Relaxed structures from a DFT study of these cases:
- tetrakis(dimethylamido)hafnium adsorbed on a full inhibitor layer of 2,2,6,6-tetramethyl-3,5-heptanedione (enol) (bound by Hthd + OH* → C11H19O2* + H2O; 1.4 per nm²) on amorphous SiO2 with 4.1 OH per nm²
- the reaction O-H* + Hf(NMe2)4 → O-Hf(NMe2)3* + HNMe2 (Hf(NMe2)4 = tetrakis(dimethylamido)hafnium) at a full inhibitor layer of 2,2,6,6-tetramethyl-3,5-heptanedione (enol) (bound by Hthd + OH* → C11H19O2* + H2O; 1.4 per nm²) on amorphous SiO2 with 4.1 OH per nm²
- the reaction [C11H19O2]* + Hf(NMe2)4 → NMe2* + [C11H19O2]Hf(NMe2)3 (Hf(NMe2)4 = tetrakis(dimethylamido)hafnium) at a full inhibitor layer of 2,2,6,6-tetramethyl-3,5-heptanedione (enol) (bound by Hthd + OH* → C11H19O2* + H2O; 1.4 per nm²) on amorphous SiO2 with 4.1 OH per nm²
- tetrakis(dimethylamido)hafnium adsorbed on a full inhibitor layer of 2,2,6,6-tetramethyl-3,5-heptanedione (enol) (bound by Hthd + OH* → C11H19O2* + H2O; 1.4 per nm²), less one molecule per cell, on amorphous SiO2 with 4.1 OH per nm²
- the reaction O-H* + Hf(NMe2)4 → O-Hf(NMe2)3* + HNMe2 (Hf(NMe2)4 = tetrakis(dimethylamido)hafnium) at a full inhibitor layer of 2,2,6,6-tetramethyl-3,5-heptanedione (enol) (bound by Hthd + OH* → C11H19O2* + H2O; 1.4 per nm²), less one molecule per cell, on amorphous SiO2 with 4.1 OH per nm²
- the reaction [C11H19O2]* + Hf(NMe2)4 → NMe2* + [C11H19O2]Hf(NMe2)3* (Hf(NMe2)4 = tetrakis(dimethylamido)hafnium) at a full inhibitor layer of 2,2,6,6-tetramethyl-3,5-heptanedione (enol) (bound by Hthd + OH* → C11H19O2* + H2O; 1.4 per nm²), less one molecule per cell, on amorphous SiO2 with 4.1 OH per nm²

They can include metastable forms and reference structures, such as a clean host or a free molecule. Learned potentials proposed many of the starting structures, and made any amorphous part.

A slab (C28H65HfN3O62Si29), relaxed in r2SCAN+rVV10 with the first 34 atoms held:
188
Lattice="12.0481 0 0 -0.1842 12.0409 0 0 0 30" pbc="T T F"
H 6.495 8.504 6
H 1.397 2.37 6.221
H 5.891 4.253 6.189
H 11.44 11.547 6.236
O 0.269 11.591 6.618
O 0.771 2.226 6.933
O 8.161 3.645 7.092
H 10.633 4.226 7.212
Si 6.606 3.958 7.436
Si 6.571 8.685 7.449
Si 0.771 0.764 7.654
O 7.192 10.182 7.744
H 2.94 4.14 7.884
Si 9.444 3.98 8.027
O 5.941 2.668 8.148
O 7.549 7.546 8.092
O 5.076 8.57 8.086
O 2.237 0.405 8.21
O 6.488 5.182 8.481
O 9.145 0.083 8.704
O 11.695 0.874 8.784
O 9.067 5.368 8.81
O 3.884 10.753 8.875
O 9.703 2.679 8.951
Si 7.654 6.183 8.968
Si 7.948 10.878 9.001
Si 3.326 0.06 9.346
Si 10.2 1.178 9.301
Si 4.285 9.267 9.312
O 8.806 9.659 9.647
O 2.968 8.441 9.835
O 6.863 11.426 10.101
O 5.329 9.28 10.562
O 2.308 11.819 10.685
Si 2.984 4.292 9.33
O 3.023 5.888 9.462
O 4.481 1.153 9.657
Si 5.358 2.515 9.674
O 4.342 3.721 9.994
O 1.735 3.627 10.132
O 7.326 6.452 10.527
Si 2.847 7.021 10.567
O 6.498 2.633 10.844
O 10.285 1.063 10.899
O 1.389 6.799 11.245
Si 9.186 9.495 11.225
O 10.648 10.069 11.513
O 11.699 3.182 11.629
O 4.121 7.033 11.588
Si 1.263 3.312 11.656
Si 7.072 11.497 11.704
O 9.006 3.166 11.827
O 9.001 7.984 11.755
Si 4.956 8.405 11.911
Si 10.395 2.277 11.973
Si 7.665 7.084 11.969
Si 2.004 0.316 12.12
O 7.88 0.867 12.126
Si 7.555 2.445 12.074
O 8.147 10.367 12.111
O 2.007 1.948 12.164
O 0.306 11.888 12.326
O 6.398 7.969 12.506
O 1.664 4.59 12.611
Si 1.141 6.135 12.708
O 5.8 11.28 12.675
O 3.941 9.277 12.82
Si 11.411 10.679 12.804
O 7.952 5.952 13.078
O 11.679 6.159 13.302
O 0.267 9.416 13.283
O 2.725 11.649 13.272
O 10.507 1.738 13.449
O 7.09 2.833 13.585
O 1.921 7.201 13.68
H 5.63 5.421 13.889
Si 3.353 10.298 13.932
O 10.423 11.301 13.924
H 9.263 3.784 13.991
H 3.895 5.369 14.183
H 7.876 10.182 14.169
Si 1.135 8.508 14.298
Si 5.944 11.29 14.325
H 2.461 2.159 14.485
C 4.872 5.214 14.642
Si 8.513 5.79 14.594
Si 10.277 0.691 14.748
O 9.176 4.317 14.792
O 9.688 6.879 14.835
H 4.066 7.754 14.847
H 5.834 7.882 14.838
O 7.168 10.35 14.801
O 6.208 0.753 14.851
H 1.137 3.263 14.906
H 4.96 4.165 14.932
Si 11.266 6.53 14.862
O 2.267 9.512 14.864
O 4.554 10.712 14.913
Si 7.303 1.944 14.978
O 8.759 1.231 15.073
C 2.023 2.756 15.282
O 0.078 7.841 15.333
C 4.969 7.606 15.434
O 11.619 1.51 15.503
H 2.75 3.516 15.565
O 7.371 6.094 15.67
H 11.003 4.618 15.886
O 11.652 5.334 15.876
C 5.008 6.134 15.865
H 9.973 8.966 16.081
H 3.161 0.298 16.197
C 0.528 0.981 16.211
O 6.958 2.737 16.328
H 2.902 6.103 16.262
H 4.93 8.265 16.304
O 9.978 11.701 16.258
C 1.699 1.893 16.5
C 6.356 5.927 16.513
C 3.829 5.897 16.802
C 0.218 11.759 16.758
C 2.94 1.097 16.906
H 3.809 1.758 16.909
C 10.987 11.201 16.87
H 3.788 4.865 17.143
C 9.677 9.14 17.112
H 8.683 9.584 17.089
H 5.982 10.769 17.144
H 7.511 11.663 17.144
H 9.568 3.086 17.308
H 1.046 11.318 17.286
H 0.373 3.392 17.377
H 0.459 8.926 17.359
H 9.627 8.172 17.609
C 1.25 2.811 17.655
H 3.858 6.553 17.674
C 6.554 5.771 17.845
C 10.689 10.059 17.812
C 6.699 11.302 17.782
H 2.848 0.665 17.904
H 2.049 3.518 17.877
O 8.916 5.712 17.957
H 10.646 1.921 18.106
C -0.1 9.288 18.219
Hf 6.912 2.238 18.287
C 9.9 2.709 18.279
H 4.212 3.406 18.298
N 6.242 0.338 18.51
H 5.665 5.741 18.45
C 7.84 5.875 18.523
H 7.126 10.558 18.473
H 1.029 2.237 18.558
H 10.397 3.54 18.797
H 11.648 8.416 18.803
H 0.559 9.893 18.846
H 4.307 11.243 18.798
H 9.23 11.321 18.838
N 8.782 2.184 19.04
C 10.094 10.702 19.076
C 4.339 3.403 19.382
C 5.026 11.849 19.371
H 8.082 8.394 19.564
H 10.846 11.323 19.566
N 5.682 3.012 19.723
H 4.075 4.411 19.742
H 9.603 7.502 19.739
H 3.592 2.707 19.795
H 9.791 9.923 19.776
H 4.66 0.607 19.867
C 7.837 6.28 20.021
H 5.894 7.265 20.123
C 8.59 7.607 20.127
H 5.448 11.189 20.147
H 10.107 1.079 20.247
C 9.194 1.678 20.33
H 9.611 5.097 20.395
H 5.857 5.545 20.551
C 6.444 6.461 20.618
H 8.098 4.247 20.728
H 8.421 1.037 20.762
C 8.604 5.209 20.798
H 9.407 2.49 21.041
C 5.834 2.842 21.153
H 8.645 7.916 21.174
H 6.838 2.498 21.405
H 5.117 2.103 21.543
H 5.66 3.778 21.703
H 6.533 6.722 21.675
H 8.676 5.491 21.852

A slab (C30H72HfN4O62Si29), relaxed in r2SCAN+rVV10 with the first 34 atoms held:
198
Lattice="12.0481 0 0 -0.1842 12.0409 0 0 0 30" pbc="T T F"
H 6.495 8.504 6
H 1.397 2.37 6.221
H 5.891 4.253 6.189
H 11.44 11.547 6.236
O 0.269 11.591 6.618
O 0.771 2.226 6.933
O 8.161 3.645 7.092
H 10.633 4.226 7.212
Si 6.606 3.958 7.436
Si 6.571 8.685 7.449
Si 0.771 0.764 7.654
O 7.192 10.182 7.744
H 2.94 4.14 7.884
Si 9.444 3.98 8.027
O 5.941 2.668 8.148
O 7.549 7.546 8.092
O 5.076 8.57 8.086
O 2.237 0.405 8.21
O 6.488 5.182 8.481
O 9.145 0.083 8.704
O 11.695 0.874 8.784
O 9.067 5.368 8.81
O 3.884 10.753 8.875
O 9.703 2.679 8.951
Si 7.654 6.183 8.968
Si 7.948 10.878 9.001
Si 3.326 0.06 9.346
Si 10.2 1.178 9.301
Si 4.285 9.267 9.312
O 8.806 9.659 9.647
O 2.968 8.441 9.835
O 6.863 11.426 10.101
O 5.329 9.28 10.562
O 2.308 11.819 10.685
Si 3.012 4.286 9.327
O 3.089 5.886 9.426
O 4.482 1.149 9.658
Si 5.366 2.505 9.661
O 4.36 3.711 10.004
O 1.769 3.63 10.145
O 7.339 6.436 10.543
Si 2.869 7.006 10.532
O 6.558 2.625 10.757
O 10.338 1.077 10.899
O 1.395 6.732 11.163
Si 9.169 9.489 11.231
O 10.64 10.051 11.519
O 11.74 3.214 11.647
O 4.116 7.036 11.584
Si 1.302 3.307 11.67
Si 7.081 11.513 11.707
O 9.06 3.158 11.778
O 8.993 7.976 11.764
Si 4.964 8.401 11.912
Si 10.442 2.29 11.988
Si 7.608 2.46 11.983
Si 7.658 7.078 11.992
Si 2.007 0.3 12.126
O 7.929 0.879 12.08
O 8.132 10.365 12.11
O 2.014 1.933 12.195
O 0.319 11.845 12.359
O 6.394 7.969 12.515
O 1.746 4.585 12.619
Si 1.192 6.125 12.649
O 5.817 11.371 12.709
Si 11.393 10.655 12.815
O 3.997 9.274 12.862
O 7.895 6.001 13.17
O 11.765 6.091 13.308
O 0.222 9.396 13.339
O 2.751 11.633 13.256
O 10.653 1.688 13.439
O 7.015 2.871 13.433
O 1.932 7.268 13.553
Si 3.393 10.308 13.944
O 10.379 11.242 13.939
H 3.87 4.339 14.152
H 3.833 6.875 14.342
Si 1.173 8.515 14.29
Si 5.937 11.394 14.361
H 8.01 10.504 14.51
O 9.24 4.274 14.584
H 5.545 4.611 14.592
Si 8.623 5.774 14.598
Si 10.221 0.657 14.685
H 2.252 1.385 14.785
Si 7.314 2.035 14.816
Si 11.36 6.514 14.838
O 9.812 6.894 14.769
O 6.185 0.866 14.893
O 8.72 1.264 14.864
H 5.472 6.835 14.94
O 2.3 9.517 14.861
O 7.122 10.429 14.873
O 4.562 10.772 14.94
C 4.56 4.386 14.998
H 1.255 2.789 15.181
H 9.997 4.106 15.159
C 4.433 6.819 15.243
H 7.071 7.932 15.173
H 2.099 5.357 15.265
H 4.6 3.395 15.445
O 0.207 7.773 15.369
O 11.495 1.279 15.636
C 1.997 2.092 15.573
H 2.9 2.639 15.823
O 11.512 5.26 15.876
C 4.127 5.503 15.948
H 4.221 7.687 15.866
H 6.962 3.898 16.022
N 7.639 6.038 15.987
O 7.116 2.95 16.128
C 7.352 7.48 16.124
H 0.348 5.035 16.181
C 2.609 5.443 16.226
O 9.545 11.634 16.207
C 0.207 0.657 16.509
H 8.238 8.004 16.487
H 2.445 11.544 16.581
H 2.281 6.354 16.733
C 1.506 1.356 16.815
H 2.348 4.579 16.84
H 6.536 7.64 16.829
H 10.144 8.542 16.998
H 7.856 10.04 17.103
C 10.307 11.201 17.118
H 3.552 0.843 17.247
H 8.547 4.539 17.191
C 8.261 5.588 17.245
C 11.665 11.573 17.173
C 2.576 0.356 17.258
H 4.986 3.333 17.413
C 4.725 5.452 17.351
H 3.718 9.636 17.366
H 9.152 6.181 17.491
H 0.474 3.091 17.665
H 0.275 11.124 17.899
C 1.224 2.352 17.957
C 5.043 4.244 17.982
O 4.776 6.583 17.951
C 10.329 8.918 18.005
H 5.328 9.251 17.984
H 6.063 1.634 18.111
H 7.543 5.705 18.062
C 8.197 10.285 18.106
H 2.15 2.872 18.221
H 11.41 8.924 18.163
C 9.721 10.319 18.203
C 4.348 9.649 18.268
H 2.219 12.021 18.267
H 7.775 11.261 18.359
H 4.5 10.705 18.544
H 9.879 8.228 18.723
H 0.861 1.831 18.845
H 1.783 9.406 18.837
H 7.799 9.548 18.807
H 8.013 2.992 18.914
H 4.574 1.55 19.078
C 5.661 1.641 19.126
C 5.559 4.189 19.284
N 3.765 8.886 19.354
H 6.041 0.755 19.642
C 10.126 10.849 19.588
C 2.466 9.395 19.707
H 9.79 11.879 19.728
H 2.749 5.378 19.781
H 11.204 10.811 19.751
C 6.074 2.889 19.901
C 7.61 2.982 19.928
O 5.667 5.223 20.022
Hf 4.786 7.212 19.977
H 2.517 10.434 20.078
H 8.014 2.111 20.45
H 9.651 10.232 20.354
H 7.937 3.881 20.453
H 2.014 8.781 20.487
H 7.679 6.479 20.738
H 8.499 8.052 20.696
C 2.519 5.615 20.832
N 6.389 8.138 20.845
H 1.465 5.93 20.863
H 7.197 10.095 20.97
C 7.656 7.495 21.135
H 5.432 9.984 21.117
H 4.45 2.722 21.34
C 5.541 2.792 21.337
N 3.41 6.634 21.337
H 2.604 4.672 21.394
C 6.37 9.49 21.373
H 5.939 1.894 21.814
H 5.828 3.663 21.924
H 7.844 7.438 22.218
H 6.477 9.495 22.469
C 3.157 6.981 22.711
H 2.137 7.373 22.85
H 3.858 7.75 23.042
H 3.264 6.114 23.38

A slab (C13H35NO60Si29), relaxed in r2SCAN+rVV10 with the first 34 atoms held:
138
Lattice="12.0481 0 0 -0.1842 12.0409 0 0 0 30" pbc="T T F"
H 6.495 8.504 6
H 1.397 2.37 6.221
H 5.891 4.253 6.189
H 11.44 11.547 6.235
O 0.269 11.591 6.618
O 0.771 2.226 6.933
O 8.161 3.645 7.092
H 10.633 4.226 7.212
Si 6.606 3.958 7.436
Si 6.571 8.685 7.449
Si 0.771 0.764 7.654
O 7.192 10.182 7.744
H 2.94 4.14 7.884
Si 9.444 3.98 8.027
O 5.941 2.668 8.148
O 7.549 7.546 8.092
O 5.076 8.57 8.086
O 2.237 0.405 8.21
O 6.488 5.182 8.481
O 9.145 0.083 8.704
O 11.695 0.874 8.784
O 9.067 5.368 8.81
O 3.884 10.753 8.875
O 9.703 2.679 8.951
Si 7.654 6.183 8.968
Si 7.948 10.878 9.001
Si 3.326 0.06 9.346
Si 10.2 1.178 9.301
Si 4.285 9.267 9.312
O 8.806 9.659 9.647
O 2.968 8.441 9.835
O 6.863 11.426 10.101
O 5.329 9.28 10.562
O 2.308 11.819 10.685
Si 2.99 4.292 9.335
O 3.021 5.89 9.464
O 4.473 1.157 9.658
Si 5.354 2.514 9.657
O 4.35 3.726 9.993
O 1.762 3.632 10.171
O 7.313 6.472 10.516
Si 2.867 7.022 10.571
O 6.535 2.64 10.761
O 10.318 1.061 10.897
Si 9.199 9.498 11.221
O 1.421 6.799 11.279
O 10.68 10.038 11.501
O 11.717 3.198 11.633
O 4.144 7.033 11.585
Si 1.277 3.304 11.688
O 9.022 7.981 11.739
Si 7.091 11.492 11.718
O 9.037 3.154 11.756
Si 4.988 8.4 11.92
Si 10.414 2.286 11.968
Si 7.584 2.464 11.983
Si 7.688 7.087 11.953
Si 2.016 0.302 12.129
O 7.887 0.883 12.089
O 8.179 10.38 12.098
O 2.009 1.937 12.214
O 0.327 11.855 12.342
O 6.422 7.954 12.52
O 1.657 4.579 12.669
Si 1.161 6.135 12.73
Si 11.429 10.643 12.797
O 5.861 11.282 12.756
O 3.998 9.24 12.882
O 8.007 5.918 13.008
O 11.682 6.194 13.302
O 0.291 9.387 13.295
O 2.748 11.615 13.261
O 10.612 1.694 13.423
O 7.014 2.89 13.437
O 1.927 7.169 13.746
O 10.435 11.244 13.928
Si 3.386 10.287 13.955
H 5.681 5.662 14.095
Si 1.154 8.502 14.33
Si 5.947 11.378 14.41
Si 8.528 5.668 14.514
Si 10.206 0.65 14.649
O 9.245 4.211 14.598
Si 7.287 2.043 14.826
O 6.159 0.872 14.875
O 8.692 1.233 14.878
H 2.401 1.442 14.939
Si 11.267 6.548 14.851
O 9.677 6.769 14.941
O 2.294 9.5 14.889
O 4.554 10.752 14.949
H 1.257 2.781 15.048
O 7.139 10.479 15.019
H 10.078 4.129 15.078
C 5.819 6.013 15.116
H 5.579 7.082 15.159
O 0.064 7.854 15.366
H 7.944 10.898 15.351
O 11.472 1.319 15.605
C 2.001 2.209 15.603
N 7.183 5.747 15.569
O 11.592 5.27 15.826
H 5.114 5.473 15.757
H 2.831 2.865 15.875
H 7.127 3.948 15.911
H 0.459 4.994 15.922
O 7.024 2.989 16.099
O 9.574 11.593 16.156
C 0.169 0.783 16.533
H 8.87 9.007 16.543
C 1.41 1.584 16.871
H 2.566 11.907 16.947
C 7.382 6.091 16.972
H 10.467 8.497 17.105
C 10.331 11.216 17.105
H 7.154 7.147 17.158
C 11.642 11.706 17.235
H 8.415 5.906 17.269
H 0.134 3.285 17.379
C 9.512 8.918 17.419
C 2.479 0.73 17.556
H 6.732 5.48 17.608
H 3.379 1.332 17.693
H 7.673 10.928 17.695
C 0.939 2.7 17.826
H 1.779 3.363 18.047
H 0.236 11.323 18.008
H 9.045 8.228 18.124
C 9.713 10.27 18.117
H 2.163 0.382 18.54
C 8.353 10.845 18.542
H 0.574 2.284 18.767
H 8.464 11.833 18.993
H 11.544 9.598 19.099
C 10.594 10.073 19.35
H 7.902 10.179 19.28
H 10.796 11.017 19.86
H 10.076 9.417 20.052

A slab (C19H54HfN4O61Si29), relaxed in r2SCAN+rVV10 with the first 34 atoms held:
168
Lattice="12.0481 0 0 -0.1842 12.0409 0 0 0 30" pbc="T T F"
H 6.495 8.504 6
H 1.397 2.37 6.221
H 5.891 4.253 6.189
H 11.44 11.547 6.236
O 0.269 11.591 6.618
O 0.771 2.226 6.933
O 8.161 3.645 7.092
H 10.633 4.226 7.212
Si 6.606 3.958 7.436
Si 6.571 8.685 7.449
Si 0.771 0.764 7.654
O 7.192 10.182 7.744
H 2.94 4.14 7.884
Si 9.444 3.98 8.027
O 5.941 2.668 8.148
O 7.549 7.546 8.092
O 5.076 8.57 8.086
O 2.237 0.405 8.21
O 6.488 5.182 8.481
O 9.145 0.083 8.704
O 11.695 0.874 8.784
O 9.067 5.368 8.81
O 3.884 10.753 8.875
O 9.703 2.679 8.951
Si 7.654 6.183 8.968
Si 7.948 10.878 9.001
Si 3.326 0.06 9.346
Si 10.2 1.178 9.301
Si 4.285 9.267 9.312
O 8.806 9.659 9.647
O 2.968 8.441 9.835
O 6.863 11.426 10.101
O 5.329 9.28 10.562
O 2.308 11.819 10.685
Si 2.994 4.285 9.338
O 3.008 5.883 9.464
O 4.476 1.158 9.662
Si 5.362 2.515 9.664
O 4.363 3.731 9.993
O 1.778 3.601 10.177
O 7.313 6.434 10.53
Si 2.859 7.018 10.571
O 6.544 2.64 10.779
O 10.315 1.045 10.898
Si 9.214 9.492 11.214
O 1.418 6.786 11.284
O 10.703 10.003 11.502
O 11.735 3.162 11.648
O 4.144 7.029 11.574
Si 1.294 3.286 11.698
O 9.012 7.973 11.706
Si 7.102 11.481 11.712
O 9.065 3.14 11.79
Si 7.664 7.105 11.947
Si 4.967 8.404 11.912
Si 10.436 2.251 11.987
Si 7.605 2.457 11.994
Si 2.024 0.287 12.14
O 7.886 0.872 12.104
O 8.205 10.386 12.093
O 2.016 1.921 12.241
O 0.341 11.819 12.356
O 6.416 8.007 12.496
O 1.669 4.566 12.665
Si 1.181 6.122 12.746
O 5.858 11.255 12.73
Si 11.449 10.599 12.806
O 3.973 9.238 12.871
O 7.954 6.051 13.133
O 11.709 6.163 13.338
O 0.301 9.344 13.318
O 2.767 11.609 13.264
O 10.618 1.655 13.445
O 7.087 2.872 13.475
O 1.968 7.164 13.729
O 10.438 11.198 13.923
Si 3.383 10.277 13.962
H 4.836 4.368 14.305
Si 1.193 8.471 14.35
Si 5.956 11.32 14.377
Si 10.229 0.589 14.667
Si 8.254 6.436 14.686
Si 7.309 1.971 14.822
Si 11.195 6.64 14.818
O 9.694 7.204 14.756
O 6.188 0.812 14.858
O 8.731 1.215 14.932
H 3.197 4.016 14.855
O 2.308 9.494 14.906
O 7.157 10.38 14.908
O 4.572 10.717 14.943
H 4.48 2.83 15.112
C 4.26 3.9 15.119
H 7.008 8.267 15.082
H 2.384 0.953 15.376
O 7.112 7.344 15.359
O 0.138 7.805 15.398
H 7.932 10.731 15.377
O 8.409 5.049 15.53
O 11.47 1.214 15.644
H 0.948 3.067 15.569
H 4.61 6.452 15.586
O 11.12 5.37 15.841
H 11.837 4.728 15.881
H 9.309 4.919 15.879
H 7.501 3.815 15.986
O 7.058 2.93 16.114
O 9.521 11.43 16.149
H 3.054 5.986 16.291
N 4.562 4.496 16.404
C 4.149 5.887 16.409
C 2.446 0.883 16.463
C 1.158 3.03 16.641
C 0.003 0.81 16.75
H 2.311 11.87 16.745
H 3.372 1.366 16.79
H 2.112 3.528 16.827
H 8.443 8.984 16.796
C 1.246 1.583 17.134
H 0.378 3.555 17.204
C 10.187 11.149 17.194
H 4.425 6.379 17.345
H 7.212 0.873 17.367
H 10.86 8.504 17.383
H 5.621 11.838 17.51
C 11.4 11.8 17.49
H 7.562 10.307 17.578
C 8.324 9.542 17.724
C 6.411 0.555 18.036
Hf 5.654 3.678 17.966
H 9.463 4.123 18.034
H 8.414 6.378 17.982
C 9.648 10.133 18.187
C 10.675 8.996 18.338
H 6.716 6.539 18.438
H -0.12 11.525 18.386
N 5.616 1.667 18.507
N 7.434 4.57 18.479
H 2.727 4.897 18.477
H 7.959 8.846 18.48
H 8.48 2.753 18.588
C 1.446 1.605 18.651
C 8.646 3.826 18.719
C 7.633 5.986 18.656
H 11.631 9.349 18.728
H 6.882 0.039 18.887
H 2.283 2.264 18.88
H 10.276 8.257 19.036
H 1.691 0.621 19.052
H 0.558 1.984 19.162
H 4.121 0.378 19.287
N 4.522 4.482 19.48
C 3.158 4.956 19.476
C 9.459 10.836 19.544
H 8.79 11.693 19.456
C 4.794 1.191 19.607
H 9.029 3.982 19.741
H 7.942 6.233 19.686
H 3.093 6.005 19.811
H 4.185 1.994 20.021
H 10.405 11.179 19.964
H 2.519 4.371 20.159
H 9.015 10.128 20.246
H 5.416 0.782 20.419
H 6.122 4.245 20.825
C 5.082 4.579 20.815
H 5.056 5.615 21.189
H 4.522 3.963 21.537

A slab (C19H54HfN4O61Si29), relaxed in r2SCAN+rVV10 with the first 34 atoms held:
168
Lattice="12.0481 0 0 -0.1842 12.0409 0 0 0 30" pbc="T T F"
H 6.495 8.504 6
H 1.397 2.37 6.221
H 5.891 4.253 6.189
H 11.44 11.547 6.236
O 0.269 11.591 6.618
O 0.771 2.226 6.933
O 8.161 3.645 7.092
H 10.633 4.226 7.212
Si 6.606 3.958 7.436
Si 6.571 8.685 7.449
Si 0.771 0.764 7.654
O 7.192 10.182 7.744
H 2.94 4.14 7.884
Si 9.444 3.98 8.027
O 5.941 2.668 8.148
O 7.549 7.546 8.092
O 5.076 8.57 8.086
O 2.237 0.405 8.21
O 6.488 5.182 8.481
O 9.145 0.083 8.704
O 11.695 0.874 8.784
O 9.067 5.368 8.81
O 3.884 10.753 8.875
O 9.703 2.679 8.951
Si 7.654 6.183 8.968
Si 7.948 10.878 9.001
Si 3.326 0.06 9.346
Si 10.2 1.178 9.301
Si 4.285 9.267 9.312
O 8.806 9.659 9.647
O 2.968 8.441 9.835
O 6.863 11.426 10.101
O 5.329 9.28 10.562
O 2.308 11.819 10.685
Si 2.993 4.286 9.339
O 2.995 5.884 9.47
O 4.474 1.161 9.662
Si 5.362 2.516 9.665
O 4.365 3.736 9.991
O 1.781 3.598 10.179
O 7.314 6.437 10.528
Si 2.852 7.021 10.576
O 6.54 2.638 10.787
O 10.312 1.049 10.899
Si 9.216 9.493 11.214
O 1.414 6.792 11.299
O 10.703 10.008 11.505
O 11.732 3.171 11.638
O 4.144 7.027 11.572
Si 1.292 3.289 11.699
O 9.014 7.975 11.708
Si 7.104 11.482 11.709
O 9.059 3.141 11.793
Si 7.669 7.102 11.947
Si 4.97 8.4 11.911
Si 10.434 2.259 11.983
Si 7.599 2.458 12.006
Si 2.026 0.287 12.14
O 7.88 0.872 12.117
O 8.208 10.388 12.09
O 2.012 1.921 12.243
O 0.344 11.819 12.365
O 6.417 8 12.499
O 1.666 4.569 12.667
O 5.853 11.242 12.713
Si 1.177 6.125 12.762
Si 11.441 10.607 12.813
O 3.976 9.23 12.875
O 7.963 6.038 13.121
O 0.285 9.351 13.335
O 2.779 11.606 13.254
O 10.631 1.669 13.442
O 11.711 6.156 13.373
O 7.081 2.877 13.487
O 1.961 7.173 13.741
O 10.421 11.216 13.92
Si 3.388 10.276 13.958
H 4.785 4.492 14.329
Si 1.186 8.481 14.361
Si 5.969 11.3 14.356
Si 10.239 0.613 14.668
Si 8.26 6.384 14.683
O 6.227 0.79 14.834
Si 7.314 1.982 14.838
O 9.686 7.178 14.774
H 3.175 4.008 14.872
Si 11.197 6.644 14.852
O 2.306 9.505 14.905
O 7.165 10.351 14.878
O 4.583 10.716 14.937
O 8.758 1.272 14.957
H 2.041 1.173 15.097
H 4.548 2.93 15.129
C 4.243 3.978 15.14
H 6.977 8.179 15.088
H 7.954 10.699 15.325
O 7.1 7.262 15.37
O 0.133 7.822 15.418
O 8.435 4.979 15.491
O 11.506 1.199 15.629
H 4.451 6.542 15.591
H 0.8 3.207 15.762
H 9.326 4.868 15.866
O 11.131 5.393 15.899
H 11.89 4.818 16.038
C 2.316 0.982 16.133
O 6.989 2.902 16.144
H 7.457 3.773 16.063
O 9.519 11.457 16.147
H 3.281 1.452 16.327
H 2.906 5.999 16.263
H 2.239 11.947 16.286
N 4.489 4.595 16.427
C 4.002 5.963 16.41
C 12.018 0.87 16.794
C 1.129 3.074 16.797
H 8.518 9.008 16.783
H 5.431 0.787 16.911
H 2.102 3.556 16.916
C 1.272 1.576 17.095
H 4.229 6.472 17.349
C 10.096 11.271 17.26
H 0.418 3.536 17.49
H 7.491 10.284 17.463
H 10.939 8.724 17.611
C 11.266 11.978 17.616
C 8.288 9.575 17.686
H 8.469 6.364 17.834
C 5.435 0.632 17.986
Hf 5.56 3.835 18.031
H 9.389 4.051 18.085
H 4.562 0.006 18.234
H 6.328 0.033 18.238
H 6.76 6.632 18.186
C 9.525 10.264 18.242
H 7.91 8.872 18.428
C 1.744 1.38 18.534
N 7.392 4.653 18.471
C 7.644 6.072 18.504
C 10.601 9.202 18.532
H 2.69 4.774 18.571
H 11.729 11.772 18.565
H 2.685 1.919 18.673
N 5.414 1.884 18.7
H 1.941 0.328 18.752
H 8.349 2.821 18.826
C 8.57 3.891 18.811
H 11.471 9.62 19.04
H 10.17 8.432 19.177
H 1.019 1.759 19.257
H 8.406 11.781 19.345
N 4.563 4.833 19.521
C 3.132 5.055 19.527
H 7.918 6.414 19.517
C 9.154 11.008 19.538
H 2.889 6.114 19.709
H 8.97 4.175 19.798
H 10.019 11.476 20.009
C 5.321 1.632 20.126
H 8.727 10.293 20.244
H 2.63 4.471 20.316
H 4.398 1.086 20.385
H 6.162 1.011 20.477
H 5.329 2.561 20.697
H 6.218 5.114 20.778
C 5.139 5.273 20.774
H 4.947 6.343 20.952
H 4.71 4.732 21.634
